Relaxed structures from a DFT study of an O vacancy near the interface of SiO2 on Si3N4

They can include metastable forms and reference structures, such as a clean host or a free molecule. Learned potentials proposed many of the starting structures, and made any amorphous part.

A periodic cell (H11N81O74Si97, charge -1, net moment 1 μB), relaxed in HSE06:
263
Lattice="11.3 0 0 0 11.3 0 0.0291 0.0511 25.4063" pbc="T T T"
Si 1.011 7.92 0.019
O 6.291 10.114 0.131
Si 6.847 8.589 0.227
O 9.035 5.856 0.33
Si 3.207 9.675 0.305
N 1.768 6.46 0.384
O 10.47 10.562 0.371
N 10.685 7.86 0.456
Si 9.633 2.236 0.754
O 4.996 5.884 0.802
N 4.187 8.324 0.819
N 1.671 9.237 0.91
O 11.077 2.945 0.987
Si 1.147 2.018 1.085
Si 6.134 4.77 1.117
N 3.777 11.097 1.077
N 8.302 3.079 1.347
Si 5.512 10.886 1.285
Si 3.475 3.828 1.37
Si 10 6.584 1.423
N 6.281 1.011 1.636
O 2.554 2.529 1.688
N 5.09 3.488 1.743
N 6.633 7.927 1.815
N 9.273 0.857 1.883
Si 10.631 11.108 1.93
N 11.199 5.499 2.045
Si 1.522 6.123 2.015
Si 7.779 1.575 2.128
N 0.68 0.875 2.243
N 2.718 4.967 2.377
Si 5.04 8.379 2.379
N 7.121 5.266 2.459
Si 1.323 9.16 2.626
Si 5.521 2.128 2.745
N 5.212 10.019 2.789
Si 8.037 3.873 2.863
N 9.159 7.097 2.909
N 11.002 9.748 2.894
Si 3.762 10.979 2.889
Si 7.407 6.915 2.974
H 10.288 9.032 2.97
N 1.512 7.511 3.13
N 7.072 2.519 3.458
Si 10.991 4.616 3.516
H 3.675 6.827 3.506
N 4.327 1.202 3.622
N 2.396 10.163 3.552
N 4.428 7.467 3.707
N 0.896 3.428 3.781
N 9.493 3.847 3.8
Si 0.73 1.697 3.866
Si 2.417 4.245 3.903
H 9.769 1.919 4.194
N 10.492 1.29 4.511
Si 9.688 6.744 4.561
N 6.853 7.413 4.583
N 11.188 6.003 4.684
Si 1.419 6.868 4.793
N 1.993 1.142 4.911
N 3.55 3.487 4.889
N 2.475 5.604 4.865
Si 3.57 1.839 5.085
N 8.464 5.591 5.145
Si 1.924 10.727 5.149
Si 5.274 7.211 5.186
H 7.486 2.39 5.353
Si 9.034 4.048 5.523
N 0.36 10.464 5.75
Si 10.316 0.368 5.885
Si 7.812 6.897 5.936
N 9.284 7.844 5.855
N 4.949 5.682 6.018
N 8.154 2.693 6.066
Si 3.447 4.828 6.09
N 1.898 7.731 6.238
N 3.119 10.179 6.289
H 5.627 10.699 6.436
N 8.966 10.744 6.424
H 10.797 5.076 6.494
N 5.115 8.304 6.579
N 4.229 1.554 6.664
N 10.129 4.36 6.749
Si 3.402 8.549 6.82
Si 9.323 9.127 6.949
Si 4.362 11.169 6.994
N 10.77 0.885 7.43
N 2.281 5.208 7.434
Si 5.861 5.299 7.436
N 7.057 6.622 7.421
Si 0.401 10.689 7.454
Si 7.542 2.504 7.679
N 6.191 3.6 7.698
Si 1.869 6.821 7.768
Si 6.387 8.192 7.892
N 7.782 9.211 7.891
N 6.896 0.886 8.005
Si 4.614 2.772 7.958
N 10.782 9.338 8.008
Si 8.109 10.953 7.971
N 1.666 0.254 8.236
N 0.564 3.2 8.312
Si 10.246 3.822 8.329
N 3.207 7.729 8.35
Si 0.56 1.542 8.527
N 8.973 2.721 8.709
Si 1.932 4.105 8.665
N 4.305 10.888 8.725
N 3.202 3.084 8.923
N 4.987 5.594 8.865
N 0.613 7.003 8.968
Si 5.719 0.491 9.278
Si 0.27 8.642 9.331
Si 4.346 7.051 9.447
N 5.658 8.213 9.499
Si 2.69 10.966 9.456
N 8.915 11.315 9.495
N 10.196 4.94 9.623
H 5.346 5.027 9.621
N 5.154 2 9.661
Si 9.524 1.588 9.917
N 1.74 9.56 9.9
H 9.335 4.952 10.145
N 11.231 1.4 10.165
N 1.651 4.859 10.197
Si 0.228 5.806 10.214
Si 3.644 2.324 10.399
N 6.484 10.807 10.449
N 2.614 0.932 10.717
N 10.909 8.725 10.917
Si 5.896 9.229 10.865
Si 8.074 0.053 10.974
N 3.852 6.476 11.011
H 8.775 7.121 11.036
Si 2.884 5.035 11.336
N 8.685 1.71 11.411
Si 0.98 0.958 11.461
Si 1.181 9.234 11.48
N 3.604 3.497 11.713
Si 9.943 7.602 11.784
N 11.126 6.305 11.852
N 4.477 9.104 11.911
O 7.064 8.83 11.966
Si 3.754 7.583 12.301
N 0.923 10.691 12.29
N 2.039 8.029 12.438
N 8.569 10.912 12.596
O 2.198 5.45 12.767
Si 1.113 6.638 12.931
O 5.621 4.594 12.98
Si 8.796 1.293 13.092
Si 7.311 9.955 13.145
N 5.931 11.006 13.146
Si 4.388 3.538 13.269
N 9.528 8.216 13.339
Si 4.521 10.102 13.332
O 3.225 11.01 13.521
Si 0.373 1.83 13.647
H 10.091 9.027 13.573
O 4.923 2.091 13.698
N 4.627 6.932 13.734
Si 1.676 10.688 13.805
O 7.489 1.815 13.906
Si 6.005 5.872 13.902
O 7.424 6.713 13.855
Si 6.08 1.085 14.121
O 1.031 3.187 14.229
N 10.039 1.712 14.259
O 1.083 0.657 14.547
O 0.715 6.878 14.495
Si 8.327 7.921 14.526
O 3.48 3.917 14.598
O 1.38 9.414 14.716
N 7.405 9.366 14.75
N 4.69 9.389 14.91
Si 4.407 7.759 15.228
O 6.252 5.103 15.319
Si 2.158 3.39 15.387
Si 1.424 7.985 15.455
O 6.026 0.403 15.605
Si 6.072 10.051 15.697
O 2.923 7.497 15.783
O 9.025 7.75 15.971
Si 10.058 1.931 16.055
O 2.423 1.983 16.188
O 5.511 7.281 16.338
O 10.341 3.473 16.428
O 1.484 4.453 16.445
Si 6.291 5.902 16.713
O 8.69 1.54 16.839
O 11.273 1.17 16.859
O 10.475 5.899 16.892
O 0.746 8.241 16.888
Si 11.305 4.552 17.14
Si 1.552 0.988 17.186
Si 9.218 6.814 17.265
O 5.959 9.778 17.297
O 7.757 6.097 17.382
O 1.771 10.655 17.368
O 5.425 5.021 17.703
Si 1.139 9.307 18.052
Si 7.979 1.686 18.296
O 4.622 2.732 18.374
O 6.847 0.581 18.469
O 7.239 3.131 18.469
O 2.135 1.558 18.608
Si 5.752 10.731 18.594
O 4.307 0.141 18.739
Si 5.779 3.814 18.696
O 0.149 4.439 18.748
O 9.584 7.519 18.685
O 11.024 9.711 18.74
Si 3.69 1.603 19.066
O 2.095 8.494 19.121
O 9.031 1.384 19.495
Si 9.923 8.845 19.559
O 8.497 9.557 19.774
O 5.966 9.88 19.962
O 5.736 4.577 20.123
O 3.787 6.534 20.126
Si 0.573 4.8 20.268
Si 2.408 7.403 20.313
O 1.166 6.328 20.384
O 3.756 2.037 20.62
O 1.751 3.767 20.636
Si 7.315 9.84 20.854
Si 4.8 5.58 20.998
Si 8.967 0.961 21.07
O 10.553 8.727 21.06
O 10.585 4.534 21.248
Si 3.03 3.216 21.446
O 7.654 11.339 21.425
O 10.23 11.341 21.503
O 2.662 8.248 21.687
O 8.967 2.386 21.839
O 3.922 4.509 21.847
O 5.739 6.505 21.923
O 7.202 8.698 22.002
Si 10.808 9.958 22.121
Si 9.985 3.524 22.397
O 1.096 10.21 22.351
O 2.579 2.483 22.787
Si 6.752 7.367 22.851
Si 2.111 9.096 22.95
O 11.225 2.689 22.991
O 8.031 6.45 23.26
O 10.107 9.519 23.505
O 9.226 4.268 23.619
Si 1.343 2.947 23.688
O 1.406 4.619 23.778
O 1.18 8.099 23.822
O 3.639 6.505 24.03
O 3.172 9.703 24.041
Si 8.303 5.332 24.424
N 6.071 7.749 24.376
Si 2.498 5.483 24.627
H 9.539 1.814 24.783
O 1.456 1.896 24.915
O 6.915 4.735 25.046
Si 4.684 7.12 25.147
Si 9.934 9.26 25.096
O 3.313 4.22 25.225
O 8.412 8.846 25.296

A periodic cell (H22N162O149Si194, charge +2), relaxed in HSE06:
527
Lattice="11.3 11.3 0 -11.3 11.3 0 0.0291 0.0511 25.4063" pbc="T T T"
O 6.316 10.147 0.132
Si 6.869 8.625 0.249
Si -4.43 8.673 0.24
O -4.994 10.192 0.155
N 1.79 6.489 0.348
Si 3.223 9.73 0.298
Si -8.087 9.779 0.333
O -0.797 10.621 0.314
O 10.48 10.59 0.339
O -2.238 17.153 0.327
O -2.283 5.917 0.354
N -0.593 7.898 0.405
N 1.805 17.808 0.358
N -0.572 19.174 0.435
Si -1.654 2.276 0.7
Si -1.683 13.565 0.709
O 5.001 5.922 0.802
N -7.102 8.411 0.811
N 4.195 8.372 0.818
O 4.997 17.262 0.778
N 1.678 9.277 0.861
O -0.236 14.27 0.948
N 1.678 20.599 0.9
O -0.208 2.975 0.966
Si 1.158 2.044 1.085
N -7.521 11.183 1.125
N 3.786 11.154 1.058
Si 1.139 13.353 1.056
Si -5.167 16.1 1.096
Si 6.126 16.134 1.062
N -3 3.118 1.271
Si -5.792 10.94 1.309
Si 5.518 10.924 1.265
N -3.011 14.409 1.315
Si 3.478 15.159 1.307
Si 3.483 3.85 1.354
Si -1.287 6.642 1.399
Si -1.278 17.908 1.397
N 6.271 12.357 1.594
O 2.552 13.869 1.648
O 2.558 2.563 1.705
N -5.032 12.361 1.659
N 5.091 14.841 1.693
N -4.664 7.998 1.82
N 6.628 7.976 1.839
N -2.041 12.184 1.837
N 9.272 12.202 1.838
N -6.209 14.829 1.754
Si -0.679 11.147 1.878
Si 10.621 11.143 1.893
N -0.09 5.54 2
Si 1.532 6.157 1.975
N -0.081 16.817 2.01
Si 1.532 17.457 1.976
Si -3.525 12.914 2.109
Si 7.776 12.92 2.058
N 0.68 0.898 2.231
N 0.674 12.206 2.209
N 2.724 16.284 2.333
N 2.718 4.987 2.361
N -4.188 5.309 2.411
Si -6.262 8.443 2.374
Si 5.036 8.436 2.381
N -4.18 16.596 2.432
Si 1.305 9.209 2.557
Si 1.307 20.516 2.595
Si 5.519 13.483 2.688
Si -3.266 3.916 2.779
N -0.316 9.786 2.837
N -6.09 10.076 2.82
N 5.206 10.08 2.786
Si 3.756 11.042 2.848
Si -5.778 13.478 2.761
Si -3.261 15.209 2.827
Si -3.902 6.946 2.939
N -2.147 7.13 2.888
H -1.028 9.071 2.931
Si -7.537 11.043 2.915
N -2.146 18.398 2.889
N -0.317 21.09 2.869
Si -3.902 18.232 2.955
H -1.024 20.368 2.95
N 1.483 7.567 3.083
N 1.475 18.862 3.09
Si -0.316 4.634 3.443
N -4.218 13.867 3.448
N 7.07 13.871 3.389
H 3.616 6.926 3.484
N -8.909 10.199 3.533
N 2.383 10.209 3.475
Si -0.311 15.921 3.46
H 3.627 18.21 3.463
N 4.299 12.59 3.589
N -1.807 3.866 3.711
N -6.889 7.503 3.682
N 4.408 7.51 3.703
N -6.988 12.588 3.672
N 0.887 14.729 3.734
Si 0.714 1.707 3.843
N 0.876 3.442 3.751
Si 0.709 13.003 3.822
N -1.798 15.144 3.751
Si 2.387 15.55 3.837
Si 2.377 4.259 3.873
H -1.58 1.834 4.087
H -1.568 13.179 4.108
N -0.824 1.287 4.464
Si -1.645 6.73 4.521
N -0.831 12.586 4.456
Si -1.645 18 4.525
N -0.138 6.016 4.638
N -4.471 7.386 4.571
N 6.83 7.376 4.589
N -0.134 17.292 4.649
Si 1.34 6.939 4.729
N 2.418 16.972 4.727
Si 1.345 18.222 4.728
N 2.414 5.69 4.754
N 1.964 12.448 4.891
N -9.34 12.451 4.927
N 3.408 3.539 5.037
N 3.44 14.831 4.978
N -2.852 5.56 5.107
Si -9.395 10.724 5.118
Si 1.905 10.724 5.063
Si -7.779 13.175 5.141
Si 3.53 13.171 5.063
N -2.867 16.837 5.113
Si -6.053 7.216 5.151
Si 5.249 7.202 5.165
H 7.435 13.758 5.166
H -3.89 13.753 5.269
Si -2.257 4.019 5.427
Si -2.266 15.308 5.471
N 0.334 10.396 5.641
N 0.343 21.701 5.687
N -2.043 7.792 5.836
Si -1.02 11.602 5.777
Si 10.305 11.593 5.78
N -2.028 19.053 5.842
Si -3.515 6.848 5.909
N 8.086 14.001 5.922
Si 3.322 16.291 5.945
Si -3.51 18.132 5.925
Si 3.298 5.011 5.987
N 4.87 5.663 6.033
N -3.227 14.003 6.011
N 4.879 16.97 6.006
H 5.657 10.682 6.124
N 1.855 7.72 6.23
N 3.116 10.141 6.17
N 1.87 18.988 6.221
H -0.438 4.985 6.344
N -8.22 10.143 6.262
N 8.951 10.648 6.261
N -2.384 10.697 6.314
H -0.462 16.306 6.386
H -5.738 10.678 6.476
N -1.108 4.28 6.625
N -6.227 8.273 6.559
N 5.065 8.265 6.575
N 4.232 12.811 6.616
N -7.121 12.839 6.721
N -1.123 15.592 6.667
Si -7.937 8.518 6.807
Si 3.362 8.539 6.787
Si 4.423 11.099 6.781
Si -2.034 9.088 6.885
Si -1.987 20.353 6.885
Si -7.021 11.132 7.005
N -0.569 0.831 7.329
Si 0.377 10.613 7.335
N -0.538 12.116 7.318
N 2.268 5.216 7.408
N -4.287 6.554 7.389
N 2.307 16.448 7.365
Si -5.5 16.563 7.442
Si 5.809 16.566 7.408
N -4.291 17.843 7.404
Si 0.356 21.92 7.394
Si 7.497 13.777 7.506
Si -3.802 13.773 7.613
N 6.088 14.833 7.602
N 7.708 9.145 7.733
Si 8.027 10.872 7.727
N -5.216 14.839 7.707
Si 1.848 18.07 7.738
Si 1.817 6.843 7.769
N -3.597 9.159 7.774
Si -3.292 10.893 7.827
N 6.838 12.138 7.842
Si -4.97 8.129 7.856
Si 6.342 8.121 7.86
N -0.551 9.294 7.943
N -4.48 12.162 7.989
Si 4.711 13.826 8.015
N -0.536 20.555 7.951
N 1.686 11.478 8.066
Si -6.624 13.853 8.125
Si -1.038 3.782 8.218
N -9.676 11.487 8.17
Si -1.025 15.062 8.247
N 0.59 3.146 8.275
N 0.614 14.429 8.257
N 3.179 18.968 8.332
Si 0.529 1.479 8.425
N 3.131 7.785 8.373
Si 0.571 12.774 8.37
N -2.369 2.707 8.492
N 4.37 10.752 8.509
N -2.305 13.945 8.548
Si 1.944 4.074 8.637
Si 1.988 15.337 8.613
N -7.093 10.833 8.731
N 4.877 5.559 8.834
N 3.299 14.347 8.846
N 4.928 16.816 8.835
N -8.043 14.406 8.907
N 0.597 18.212 8.931
N 0.593 7.028 9.005
Si 2.803 10.908 9.211
N 8.878 11.154 9.191
Si 5.745 11.637 9.152
Si 0.153 8.65 9.327
N -2.387 11.131 9.284
Si -5.65 11.667 9.274
Si 0.238 19.862 9.295
Si 4.288 7.031 9.437
Si 4.307 18.279 9.437
N -1.082 4.88 9.54
N -5.678 8.121 9.472
N 5.626 8.134 9.474
Si -8.719 10.942 9.46
Si 9.401 12.756 9.584
N 5.159 13.12 9.612
N -1.073 16.133 9.581
H -6.073 16.3 9.603
H 5.316 16.261 9.588
Si -1.831 12.723 9.685
N -6.236 13.151 9.742
N 1.679 20.814 9.882
N -0.223 1.268 9.981
H -1.994 5.007 9.953
N 1.56 9.802 9.954
N -0.093 12.505 10.012
N 1.718 16.085 10.145
N 1.667 4.849 10.161
Si 0.218 5.758 10.201
H -1.855 15.984 10.201
Si 0.257 17.003 10.188
N -4.85 10.642 10.335
N 6.471 10.636 10.29
Si 3.663 13.548 10.35
Si -7.775 13.584 10.435
N 2.686 12.098 10.505
Si -3.274 11.195 10.749
Si 8.057 11.161 10.682
N -8.916 12.267 10.695
Si -5.46 9.121 10.85
Si 5.881 9.127 10.846
Si 1.053 11.593 10.842
N -0.427 8.713 10.94
N -0.415 19.918 10.879
N 3.838 6.486 11.025
H -2.525 7.064 11
N -2.886 12.891 11.015
N 8.428 12.86 10.978
N 3.856 17.723 11.023
H -2.522 18.271 11.024
Si 2.884 5.022 11.342
Si 2.921 16.253 11.337
Si 0.621 0.828 11.384
Si 1.141 9.166 11.549
Si 1.14 20.461 11.469
N 3.634 14.67 11.702
N -7.713 14.777 11.725
Si -1.347 18.77 11.748
N -0.171 6.273 11.839
Si -1.381 7.542 11.787
N -0.142 17.49 11.825
O -4.293 8.741 11.95
O 7.049 8.724 11.928
N -6.881 9.1 11.896
N 4.469 9.153 11.91
N 8.699 10.746 12.247
Si 3.78 7.611 12.318
N -10.43 10.626 12.276
N 0.936 10.697 12.295
Si 3.727 18.864 12.301
N 2.037 8.001 12.415
N -2.74 10.844 12.366
N 2.006 19.252 12.411
Si 9.06 12.464 12.495
N -0.538 1.572 12.608
Si -2.523 12.591 12.65
O 2.194 5.419 12.776
O 2.211 16.636 12.765
Si 1.115 6.605 12.936
Si 1.126 17.842 12.932
Si -3.984 9.939 13.047
Si 7.453 9.9 13.018
N 6.1 11.033 13.04
O -5.747 15.932 13.013
O 5.497 15.948 12.977
N -5.374 11.001 13.074
N -1.098 13.258 13.106
N -1.778 8.166 13.325
Si -6.816 10.139 13.314
Si 4.621 10.226 13.309
Si 4.432 14.738 13.291
Si -6.925 14.818 13.299
N -1.722 19.405 13.297
H -1.256 9.012 13.524
O -8.153 11.012 13.537
O 3.266 11.118 13.515
H -1.149 20.216 13.503
N -6.699 6.974 13.743
N 4.651 7.015 13.748
O 8.007 12.948 13.662
O -3.674 13.049 13.716
O -6.28 13.402 13.668
O 5.334 13.472 13.677
Si -9.714 10.671 13.817
Si 1.705 10.799 13.799
Si -5.351 5.889 13.918
O -3.908 6.692 13.88
Si -5.318 17.191 13.937
O -3.872 17.974 13.879
Si -5.104 12.391 14.017
Si 6.499 12.414 13.974
Si 0.106 13.26 14.08
Si 0.074 1.85 14.154
O 1.144 3.047 14.216
O 0.778 6.929 14.495
Si -2.983 7.902 14.517
O 0.781 18.086 14.513
Si -2.899 19.15 14.509
O -10.441 11.82 14.649
O 0.962 12.008 14.563
O 3.408 14.897 14.615
O 3.494 3.824 14.668
N -3.85 9.388 14.676
N 7.571 9.366 14.667
O 1.42 9.505 14.691
O 0.824 14.535 14.669
O 1.361 20.646 14.688
N -6.578 9.45 14.898
N 4.846 9.532 14.885
O -1.083 2.147 15.22
Si -6.868 7.822 15.233
Si 4.501 7.909 15.22
O 6.154 16.398 15.328
Si 1.487 8.063 15.429
O -5.137 16.447 15.376
Si 2.171 3.288 15.457
O -5.111 11.749 15.528
O 6.423 11.78 15.478
Si 1.449 19.241 15.462
Si -5.158 10.097 15.631
Si 6.291 10.146 15.64
Si 2.162 14.594 15.629
O 3.008 7.671 15.761
O 2.967 18.827 15.806
O -2.164 18.874 15.925
O -2.263 7.717 15.951
O -5.744 7.33 16.318
O 5.587 7.406 16.335
O -8.934 13.168 16.276
O 2.342 13.144 16.386
O 1.455 4.357 16.482
Si -5.027 5.917 16.714
O 1.612 15.688 16.731
Si -5.028 17.285 16.746
Si -1.097 1.96 16.817
O -0.87 5.752 16.826
O 0.806 8.234 16.872
O 0.799 19.454 16.921
O -0.909 16.854 16.99
O -2.368 13.231 17.071
Si -2.067 6.749 17.228
O -5.262 9.843 17.243
O 8.712 12.821 17.173
O 0.042 0.927 17.287
O -3.544 6.071 17.35
O 6.122 9.938 17.251
Si -2.039 17.996 17.275
Si 0.142 4.643 17.424
Si -9.655 12.155 17.377
O -3.55 17.388 17.404
O -9.362 10.533 17.464
O 1.973 10.536 17.529
Si 1.719 12.146 17.532
O 0.076 12.196 17.514
O -0.763 3.329 17.571
Si 0.301 16.02 17.664
O 5.409 16.375 17.741
O -5.927 16.48 17.782
Si -1.025 13.216 17.991
Si 1.222 9.194 18.117
Si 1.204 20.511 18.106
O -0.375 14.629 18.193
Si -3.446 13.148 18.281
O -6.728 14.136 18.37
O 4.663 14.069 18.43
O -4.317 11.877 18.451
O -1.67 7.47 18.643
Si -5.471 10.742 18.563
Si 5.827 10.739 18.637
Si 7.95 13.067 18.563
O -4.158 14.531 18.558
O 7.251 14.529 18.606
O -0.203 9.647 18.748
O -6.854 11.531 18.743
O 6.816 11.976 18.721
Si -5.627 15.249 18.749
O -1.656 18.779 18.651
O -0.223 20.958 18.729
O 4.376 11.442 18.825
O -9.077 12.794 18.756
Si 5.785 15.196 18.762
O 0.535 5.099 18.907
O 2.272 12.815 18.888
O 0.71 16.743 19.024
Si -7.525 12.949 19.143
O 2.098 8.345 19.193
Si 3.859 12.922 19.235
O 2.107 19.725 19.227
O -2.054 12.797 19.354
Si -1.326 8.782 19.536
Si -1.337 20.114 19.548
O -2.727 9.555 19.729
O 9.028 12.784 19.72
O 8.546 9.542 19.774
O 6.028 9.8 19.943
O -5.241 9.912 19.93
O 3.831 6.524 20.231
O -5.58 15.899 20.206
O 5.754 15.959 20.177
O 3.89 17.943 20.235
Si 0.714 4.954 20.502
Si 2.503 7.43 20.493
Si 2.583 18.869 20.541
Si 0.849 16.436 20.61
O 1.837 3.807 20.705
O -7.394 13.405 20.68
O 1.903 15.209 20.728
Si -3.888 9.885 20.813
O 3.968 13.447 20.752
O 1.299 6.419 20.932
Si 7.365 9.817 20.864
Si 4.825 5.594 21.127
O -0.72 8.71 21.053
Si -2.176 12.316 21.061
Si 4.887 16.973 21.091
O 1.44 17.853 21.13
O -0.708 20.027 21.054
O -0.662 4.522 21.287
O -3.529 11.45 21.259
Si 8.953 12.272 21.252
O -0.566 15.983 21.316
O -0.955 11.358 21.424
Si 3.106 3.232 21.524
O 7.652 11.302 21.495
Si 3.178 14.615 21.547
O 10.22 11.341 21.604
O 2.884 8.425 21.719
O -8.328 8.591 21.743
O -2.184 13.789 21.681
O -5.435 6.608 21.947
O 3.979 4.516 21.993
O 5.792 6.51 22.003
O 7.264 8.689 22.018
O -4.003 8.827 22.028
O 8.95 13.686 22.044
O 4.046 15.908 21.989
Si -0.428 9.946 22.091
Si -0.472 21.243 22.137
O 1.144 10.244 22.312
O -10.199 10.275 22.357
Si -1.214 14.922 22.389
Si -1.284 3.542 22.463
O -8.682 13.741 22.813
O 2.66 13.834 22.833
Si 6.809 7.391 22.893
Si -4.459 7.482 22.88
O -0.042 2.694 23.029
Si 2.199 9.19 22.955
Si -9.094 9.278 22.986
O -0.016 14.023 22.961
O -3.181 6.568 23.29
O -3.208 17.779 23.283
O -1.172 9.569 23.465
O -1.168 20.754 23.505
O -2.062 15.567 23.6
Si 1.385 2.941 23.701
O -2.011 4.355 23.658
Si 1.393 14.292 23.688
O 1.454 4.618 23.757
O 1.252 8.161 23.78
O 1.427 15.969 23.756
O 1.315 19.495 23.809
O 3.672 6.544 24.02
O 3.673 17.888 24.003
O 3.223 9.815 24.05
O -8.091 9.923 24.092
Si -2.97 5.407 24.422
N -5.193 7.844 24.382
N 6.11 7.778 24.404
Si -2.975 16.641 24.424
Si 2.536 5.505 24.597
Si 2.535 16.851 24.582
H -1.727 1.837 24.736
H -1.779 13.146 24.737
O 1.498 1.897 24.932
O 1.461 13.219 24.895
O -4.383 4.817 24.998
O -4.379 16.062 25.029
Si -6.595 7.211 25.128
Si 4.704 7.163 25.148
Si -1.341 9.311 25.062
Si -1.345 20.568 25.096
O 3.346 4.244 25.211
O 3.341 15.573 25.168
O -2.864 8.934 25.306
Si 1.067 8.003 25.375
O 8.443 8.859 25.358
Si 1.086 19.327 25.397
